Relaxed surfaces of Cd2PbAs4 (Pnma)

Miller indices refer to the conventional cell with roughly a = 7.4 Å, b = 7.9 Å, c = 13.0 Å. A slab's termination, or an adsorbate's site, needn't be the most stable one. Unless it was free, the lattice is the bulk crystal's, which may come from another functional.

A (100) slab (32 As, 16 Cd and 8 Pb atoms), relaxed in r2SCAN:
56
Lattice="7.8893 0 0 0 13.0017 0 0 0 27.0895" pbc="T T F"
Pb 1.972 7.613 6.886
As 5.917 0.366 7.124
As 5.917 7.811 7.194
As 0.196 4.042 7.598
As 3.749 4.042 7.598
Cd 4.376 11.396 8.063
Cd 7.458 11.396 8.063
As 4.037 8.81 8.368
As 7.797 8.81 8.368
As 1.972 12.604 8.549
Cd 4.024 1.545 8.639
Cd 7.81 1.545 8.639
As 1.972 5.215 8.635
Pb 5.917 5.41 8.586
Cd 4.15 8.215 10.974
Cd 7.684 8.215 10.974
As 5.917 11.733 11.044
As 0.182 2.392 11.238
As 3.763 2.392 11.238
As 5.917 6.132 11.225
Pb 1.972 11.954 11.171
As 1.972 6.932 12.034
Cd 0.197 4.875 12.239
Cd 3.747 4.875 12.239
As 4.13 10.601 12.237
As 7.704 10.601 12.237
Pb 5.917 1.14 12.42
As 1.972 1.363 12.517
As 5.917 7.864 14.573
Pb 1.972 7.64 14.669
As 0.185 4.1 14.852
As 3.76 4.1 14.852
Cd 4.142 11.376 14.851
Cd 7.692 11.376 14.851
As 5.917 0.431 15.056
Pb 5.917 5.453 15.919
As 4.127 8.893 15.852
As 7.707 8.893 15.852
As 1.972 12.633 15.864
As 1.972 5.232 16.046
Cd 0.205 1.714 16.115
Cd 3.74 1.714 16.115
As 5.917 6.104 18.541
Cd 0.079 8.046 18.45
Cd 3.865 8.046 18.45
As 5.917 11.716 18.454
Pb 1.972 11.911 18.503
As 0.092 2.309 18.721
As 3.852 2.309 18.721
Cd 0.431 4.895 19.027
Cd 3.513 4.895 19.027
As 4.141 10.543 19.491
As 7.693 10.543 19.491
As 1.972 1.31 19.896
As 1.972 6.867 19.965
Pb 5.917 1.112 20.203

A (001) slab (16 As, 8 Cd and 4 Pb atoms), relaxed in r2SCAN:
28
Lattice="7.3839 0 0 0 7.8893 0 0 0 25.6942" pbc="T T F"
As 4.207 4.173 6.966
As 4.207 7.661 6.966
As 3.02 5.917 8.18
Pb 3.258 1.972 8.34
Cd 6.432 4.078 8.344
Cd 6.432 7.756 8.344
As 0.582 1.972 9.012
As 6.944 5.917 10.263
Pb 4.238 5.917 10.692
As 4.507 1.972 10.821
Cd 0.667 0.347 11.257
Cd 0.667 3.598 11.257
As 3.261 0.248 11.984
As 3.261 3.696 11.984
As 6.953 0.248 13.71
As 6.953 3.696 13.71
Cd 4.359 0.347 14.437
Cd 4.359 3.598 14.437
As 0.815 1.972 14.873
Pb 0.546 5.917 15.003
As 3.252 5.917 15.431
As 4.274 1.972 16.682
Cd 2.74 4.078 17.35
Cd 2.74 7.756 17.35
Pb 6.949 1.972 17.355
As 6.712 5.917 17.514
As 0.516 4.173 18.728
As 0.516 7.661 18.728

A (101) slab (32 As, 16 Cd and 8 Pb atoms), relaxed in r2SCAN:
56
Lattice="7.8893 0 0 0 14.9522 0 0 0 26.9722" pbc="T T F"
As 1.972 10.866 7.213
As 1.972 3.55 7.472
Cd 0.252 5.262 8.284
Cd 3.693 5.262 8.284
As 0.206 0.132 8.472
As 3.739 0.132 8.472
Cd 0.426 12.46 8.584
Cd 3.519 12.46 8.584
As 5.917 8.887 8.937
Pb 1.972 9.1 9.239
As 4.13 7.408 9.614
As 7.703 7.408 9.614
As 5.917 3.371 10.018
Pb 5.917 0.554 10.08
As 1.972 0.164 10.175
Pb 1.972 2.915 10.168
As 0.216 11.822 11.235
As 3.729 11.822 11.235
Pb 5.917 10.181 11.413
As 4.147 3.811 11.644
As 7.687 3.811 11.644
As 1.972 10.223 11.757
Cd 4.199 6.468 12.16
Cd 7.635 6.468 12.16
As 5.917 14.942 12.77
As 5.917 8.283 13.358
Cd 0.237 13.409 13.39
Cd 3.707 13.409 13.39
Cd 4.182 1.909 13.582
Cd 7.652 1.909 13.582
As 1.972 7.035 13.614
As 1.972 0.376 14.202
Cd 0.255 8.85 14.812
Cd 3.69 8.85 14.812
As 5.917 5.095 15.215
As 0.202 11.508 15.328
As 3.742 11.508 15.328
Pb 1.972 5.138 15.559
As 4.16 3.497 15.738
As 7.673 3.497 15.738
As 5.917 0.203 16.797
Pb 5.917 12.404 16.804
Pb 1.972 14.764 16.892
As 1.972 11.947 16.954
As 0.186 7.911 17.358
As 3.759 7.911 17.358
Pb 5.917 6.219 17.733
As 1.972 6.431 18.036
Cd 4.37 2.859 18.388
Cd 7.463 2.859 18.388
As 4.151 0.234 18.501
As 7.683 0.234 18.501
Cd 4.197 10.057 18.688
Cd 7.637 10.057 18.688
As 5.917 11.769 19.5
As 5.917 4.453 19.76

A (102) slab (48 As, 24 Cd and 12 Pb atoms), relaxed in r2SCAN:
84
Lattice="7.8893 0 0 0 19.6757 0 0 0 29.9018" pbc="T T F"
Pb 5.917 3.026 6.926
As 1.972 13.669 7.499
As 5.917 5.689 7.768
As 4.128 9.588 8.296
As 7.705 9.588 8.296
As 5.917 11.214 8.513
Pb 1.972 11.222 8.753
As 5.917 1.666 9.262
Cd 0.436 14.585 9.365
Cd 3.509 14.585 9.365
Cd 0.056 0.036 9.741
Cd 3.888 0.036 9.741
As 4.701 5.607 9.876
As 7.133 5.607 9.876
As 0.141 17.146 10.294
As 3.804 17.146 10.294
Cd 4.145 8.224 10.574
Cd 7.689 8.224 10.574
As 1.972 1.619 10.774
Cd 4.275 3.19 10.972
Cd 7.559 3.19 10.972
Pb 5.917 11.586 11.236
As 1.972 11.625 11.527
As 0.176 13.261 11.661
As 3.768 13.261 11.661
As 1.972 16.982 11.917
Pb 5.917 17.242 12.098
As 1.972 7.953 12.295
As 5.917 9.178 12.504
As 5.917 0.209 12.932
Pb 1.972 19.603 12.953
As 4.152 3.881 13.55
As 7.682 3.881 13.55
As 5.917 5.558 13.55
Pb 1.972 5.576 13.653
Cd 0.251 9.213 14.027
Cd 3.693 9.213 14.027
Cd 0.267 14.095 14.168
Cd 3.678 14.095 14.168
As 5.917 15.66 14.319
As 4.17 0.01 14.603
As 7.664 0.01 14.603
As 0.226 11.631 15.299
As 3.719 11.631 15.299
As 1.972 15.657 15.583
Cd 4.211 17.222 15.734
Cd 7.623 17.222 15.734
Cd 4.196 2.428 15.874
Cd 7.638 2.428 15.874
Pb 5.917 6.065 16.249
As 1.972 6.083 16.352
As 0.207 7.76 16.352
As 3.737 7.76 16.352
Pb 5.917 11.714 16.948
As 1.972 11.432 16.97
As 1.972 2.463 17.398
As 5.917 3.688 17.607
Pb 1.972 14.075 17.803
As 5.917 14.334 17.985
As 4.121 18.056 18.241
As 7.713 18.056 18.241
As 5.917 0.016 18.375
Pb 1.972 0.055 18.665
Cd 0.33 8.452 18.93
Cd 3.615 8.452 18.93
As 5.917 10.022 19.127
Cd 0.2 3.417 19.328
Cd 3.745 3.417 19.328
As 4.086 14.171 19.607
As 7.748 14.171 19.607
As 0.756 6.034 20.026
As 3.188 6.034 20.026
Cd 4.001 11.605 20.161
Cd 7.833 11.605 20.161
Cd 4.38 16.732 20.536
Cd 7.454 16.732 20.536
As 1.972 9.975 20.64
Pb 5.917 0.419 21.149
As 1.972 0.427 21.388
As 0.184 2.053 21.605
As 3.761 2.053 21.605
As 1.972 5.952 22.134
As 5.917 17.648 22.403
Pb 1.972 8.615 22.976

A (001) slab with O added as an adsorbate (16 As, 8 Cd, 1 O and 4 Pb atoms), relaxed in RPBE with the first 20 atoms held:
29
Lattice="7.6156 0 0 0 8.0721 0 0 0 26.0065" pbc="T T F"
As 7.045 0.223 5.712
As 7.045 3.813 5.712
As 0.639 2.018 6.889
Cd 4.78 0.136 7.134
Cd 4.78 3.9 7.134
Pb 0.468 6.054 7.121
As 3.214 6.054 7.843
As 4.294 2.018 9.105
Pb 7.068 2.018 9.492
As 6.832 6.054 9.68
Cd 3.128 4.38 10.139
Cd 3.128 7.728 10.139
As 0.452 4.286 10.852
As 0.452 7.823 10.852
As 4.26 4.286 12.654
As 4.26 7.823 12.654
Cd 6.936 4.38 13.367
Cd 6.936 7.728 13.367
As 3.024 6.054 13.826
Pb 3.26 2.018 14.015
As 0.489 1.964 14.42
As 7.011 6.109 15.65
Cd 1.063 0.092 16.406
Cd 0.531 3.792 16.392
Pb 4.308 5.947 16.387
As 4.551 1.882 16.544
As 3.34 0.135 17.769
O 1.884 3.716 18.071
As 3.627 3.678 18.091

A (001) slab with O added as an adsorbate (16 As, 8 Cd, 1 O and 4 Pb atoms), relaxed in RPBE with the first 20 atoms held:
29
Lattice="7.6156 0 0 0 8.0721 0 0 0 26.0065" pbc="T T F"
As 7.045 0.223 5.712
As 7.045 3.813 5.712
As 0.639 2.018 6.889
Cd 4.78 0.136 7.134
Cd 4.78 3.9 7.134
Pb 0.468 6.054 7.121
As 3.214 6.054 7.843
As 4.294 2.018 9.105
Pb 7.068 2.018 9.492
As 6.832 6.054 9.68
Cd 3.128 4.38 10.139
Cd 3.128 7.728 10.139
As 0.452 4.286 10.852
As 0.452 7.823 10.852
As 4.26 4.286 12.654
As 4.26 7.823 12.654
Cd 6.936 4.38 13.367
Cd 6.936 7.728 13.367
As 3.024 6.054 13.826
Pb 3.26 2.018 14.015
As 0.396 2.018 14.264
As 7.062 6.054 15.663
O 0.293 2.018 16.083
Pb 4.309 6.054 16.377
As 4.395 2.018 16.622
Cd 0.981 4.094 16.751
Cd 0.981 8.014 16.751
As 3.354 0.168 17.895
As 3.354 3.868 17.895

A (001) slab with O added as an adsorbate (16 As, 8 Cd, 1 O and 4 Pb atoms), relaxed in RPBE with the first 20 atoms held:
29
Lattice="7.6156 0 0 0 8.0721 0 0 0 26.0065" pbc="T T F"
As 7.045 0.223 5.712
As 7.045 3.813 5.712
As 0.639 2.018 6.889
Cd 4.78 0.136 7.134
Cd 4.78 3.9 7.134
Pb 0.468 6.054 7.121
As 3.214 6.054 7.843
As 4.294 2.018 9.105
Pb 7.068 2.018 9.492
As 6.832 6.054 9.68
Cd 3.128 4.38 10.139
Cd 3.128 7.728 10.139
As 0.452 4.286 10.852
As 0.452 7.823 10.852
As 4.26 4.286 12.654
As 4.26 7.823 12.654
Cd 6.936 4.38 13.367
Cd 6.936 7.728 13.367
As 3.024 6.054 13.826
Pb 3.26 2.018 14.015
As 0.505 2.024 14.384
As 6.999 6.053 15.682
Cd 0.854 3.842 16.44
Pb 4.247 6.049 16.384
Cd 0.794 0.227 16.461
As 4.198 1.99 16.772
O 5.888 1.961 16.932
As 3.087 0.078 17.903
As 3.127 3.933 17.902

A (001) slab (16 As, 8 Cd and 4 Pb atoms), relaxed in RPBE with the first 20 atoms held:
28
Lattice="7.6156 0 0 0 8.0721 0 0 0 26.0065" pbc="T T F"
As 7.045 0.223 5.712
As 7.045 3.813 5.712
As 0.639 2.018 6.889
Cd 4.78 0.136 7.134
Cd 4.78 3.9 7.134
Pb 0.468 6.054 7.121
As 3.214 6.054 7.843
As 4.294 2.018 9.105
Pb 7.068 2.018 9.492
As 6.832 6.054 9.68
Cd 3.128 4.38 10.139
Cd 3.128 7.728 10.139
As 0.452 4.286 10.852
As 0.452 7.823 10.852
As 4.26 4.286 12.654
As 4.26 7.823 12.654
Cd 6.936 4.38 13.367
Cd 6.936 7.728 13.367
As 3.024 6.054 13.826
Pb 3.26 2.018 14.015
As 0.483 2.02 14.407
As 7.029 6.058 15.664
Cd 0.984 0.133 16.375
Cd 0.987 3.904 16.367
Pb 4.28 6.062 16.388
As 4.451 2.03 16.622
As 3.249 0.232 17.795
As 3.24 3.822 17.799

A (001) slab with CO added as an adsorbate (16 As, 1 C, 8 Cd, 1 O and 4 Pb atoms), relaxed in RPBE with the first 20 atoms held:
30
Lattice="7.6156 0 0 0 8.0721 0 0 0 26.0065" pbc="T T F"
As 7.045 0.223 5.712
As 7.045 3.813 5.712
As 0.639 2.018 6.889
Cd 4.78 0.136 7.134
Cd 4.78 3.9 7.134
Pb 0.468 6.054 7.121
As 3.214 6.054 7.843
As 4.294 2.018 9.105
Pb 7.068 2.018 9.492
As 6.832 6.054 9.68
Cd 3.128 4.38 10.139
Cd 3.128 7.728 10.139
As 0.452 4.286 10.852
As 0.452 7.823 10.852
As 4.26 4.286 12.654
As 4.26 7.823 12.654
Cd 6.936 4.38 13.367
Cd 6.936 7.728 13.367
As 3.024 6.054 13.826
Pb 3.26 2.018 14.015
As 0.485 2.018 14.409
As 7.026 6.057 15.663
Cd 0.978 0.136 16.377
Cd 0.983 3.908 16.365
Pb 4.28 6.057 16.385
As 4.451 2.021 16.616
As 3.245 0.224 17.792
As 3.243 3.817 17.791
C 6.963 0.978 20.509
O 6.749 1.134 21.617
